Relaxed point defects in Ti6N7 (Cm)

Each is one defect in a periodic cell, named by the atoms that it adds and removes. Nearby atoms may have rearranged, and its site needn't be the most stable one. Unless it was free, the lattice is the bulk crystal's, which may come from another functional.

One interstitial H atom (HN42Ti36), relaxed in r2SCAN with the lattice free:
79
Lattice="-4.6756 0 8.1572 -7.5912 -6.3063 -0.0047 15.1825 0 0.0094" pbc="T T T"
H 0.847 -0.001 0.159
Ti -4.837 -4.335 0.436
Ti 2.754 -1.974 0.441
N 2.964 -4.09 0.463
N 10.555 -2.218 0.468
N 3.087 -0.001 0.464
Ti -1.685 -4.216 1.047
N 5.839 -0.001 0.97
Ti 13.504 -0.001 1.018
N 5.774 -4.206 1.089
N -1.817 -2.103 1.084
Ti 5.906 -2.092 1.051
Ti 1.168 -4.297 1.582
Ti 8.759 -2.012 1.586
N 8.773 -0.001 1.615
N 8.848 -4.137 1.696
N 1.256 -2.171 1.691
Ti 4.028 -4.265 2.193
N -3.483 -4.21 2.183
N 4.109 -2.099 2.188
Ti -3.563 -2.044 2.189
Ti 4.169 -0.001 2.229
N 11.717 -0.001 2.311
Ti 7.113 -4.288 2.626
Ti -0.479 -2.021 2.622
N -0.57 -4.105 2.77
N 7.021 -2.204 2.774
N -0.612 -0.001 2.796
Ti -5.231 -4.232 3.347
Ti 9.836 -0.001 3.27
N 2.362 -4.215 3.386
Ti 2.36 -2.076 3.352
N 9.953 -2.094 3.39
N 2.447 -0.001 3.436
Ti -2.267 -4.236 3.944
Ti 5.324 -2.073 3.948
N 5.278 -4.21 3.964
N -2.314 -2.099 3.96
N 5.251 -0.001 4
Ti 12.813 -0.001 4.078
Ti 0.596 -4.275 4.438
Ti 8.187 -2.034 4.443
Ti 0.646 -0.001 4.381
N -6.959 -4.204 4.493
N 0.632 -2.105 4.498
N 8.231 -0.001 4.583
N -4.025 -4.194 5.136
N 3.567 -2.115 5.141
N 11.104 -0.001 5.126
Ti 3.527 -0.001 5.186
Ti 3.576 -4.258 5.287
Ti -4.016 -2.051 5.283
N -1.029 -0.001 5.624
N -1.113 -4.216 5.703
Ti 6.488 -4.235 5.684
Ti -1.103 -2.073 5.679
N 6.478 -2.092 5.707
Ti 6.503 -0.001 5.679
N 1.739 -4.195 6.223
N -5.852 -2.114 6.218
Ti -5.729 -4.163 6.345
Ti 1.862 -2.146 6.35
N 1.786 -0.001 6.274
Ti 9.543 -0.001 6.397
N 4.809 -4.106 6.804
N -2.782 -2.203 6.799
N 4.694 -0.001 6.822
Ti -2.865 -4.253 6.956
Ti 4.726 -2.056 6.961
N -7.557 -4.207 7.434
N 0.035 -2.102 7.439
Ti -0.006 -0.001 7.392
N 7.708 -0.001 7.417
Ti 0.084 -4.26 7.474
Ti 7.676 -2.049 7.479
N -4.643 -4.252 8.029
N 2.949 -2.057 8.034
N 10.371 -0.001 8.07
Ti 2.987 -0.001 8.157
